Relaxed crystal structures

Y5Sb4S (I4/m), relaxed in r2SCAN:
{"group": "I4/m", "cell": {"a": 9.608, "c": 6.109}, "sites": [["Y", "2a", 0, 0, 0], ["Y", "8h", 0.211, 0.4015, 0], ["Sb", "8h", 0.0958, 0.6993, 0], ["S", "2b", 0, 0, 0.5]]}

Y5Sb4S (R-3m), relaxed in r2SCAN:
{"group": "R-3m", "cell": {"a": 4.302, "c": 52.587}, "sites": [["S", "3a", 0, 0, 0], ["Y", "6c", 0, 0, 0.0977], ["Sb", "6c", 0, 0, 0.2013], ["Y", "6c", 0, 0, 0.3042], ["Sb", "6c", 0, 0, 0.3961], ["Y", "3b", 0, 0, 0.5]]}

Lu3Sb2S (P-3m1), relaxed in r2SCAN:
{"group": "P-3m1", "cell": {"a": 4.14, "c": 10.096}, "sites": [["Lu", "1a", 0, 0, 0], ["Lu", "2d", "1/3", "2/3", 0.3545], ["Sb", "2d", "1/3", "2/3", 0.8217], ["S", "1b", 0, 0, 0.5]]}
